Crystal record: LiTlSnP2 (P-4m2)

The formula and the starting structure were drawn at random, so another structure may well be more stable.

We optimised the atoms and lattice with plane-wave PBE in Quantum ESPRESSO, keeping the symmetry. For comparison we relaxed it with the machine-learned potential MACE-MPA-0.

Computing times, on virtual CPUs of a shared server
Method | k-points | One run
PBE (Quantum ESPRESSO) | 6×6×3 | 5.6 min on 1 CPU
SCAN (VASP) | 6×6×3 | not given
HSE06 (VASP) | 3×3×2 | not given
MACE-MPA-0 | n/a | under 1 s on 1 CPU
One run is the wall time to compute the 5-atom cell from scratch, at fixed geometry with those k-points, plus any analysis of its bands, orbitals and charges, which differs between methods.

A machine-learned potential finds that this structure, once disturbed, distorts and gains at least 33 meV per atom. The formation energy's elemental references include orthorhombic P.

data_LiTlSnP2
_symmetry_space_group_name_H-M 'P-4m2'
_symmetry_Int_Tables_number 115
_cell_length_a 4.26
_cell_length_b 4.26
_cell_length_c 7.569
_cell_angle_alpha 90
_cell_angle_beta 90
_cell_angle_gamma 90
loop_
_atom_site_label
_atom_site_fract_x
_atom_site_fract_y
_atom_site_fract_z
Li1 0 0 0.5
P1 0.5 0 0.3032
Sn1 0.5 0.5 0.5
Tl1 0 0 0

Tl has 4 P at 3.13 Å.

At 0 K, MACE-MPA-0 finds almost no stiffness against one strain.

Method | Formation energy (eV/atom) | Volume per atom (Å³)
PBE | −0.112 | 27.47
MACE-MPA-0 | −0.100 | 28.18

It has no band gap in PBE.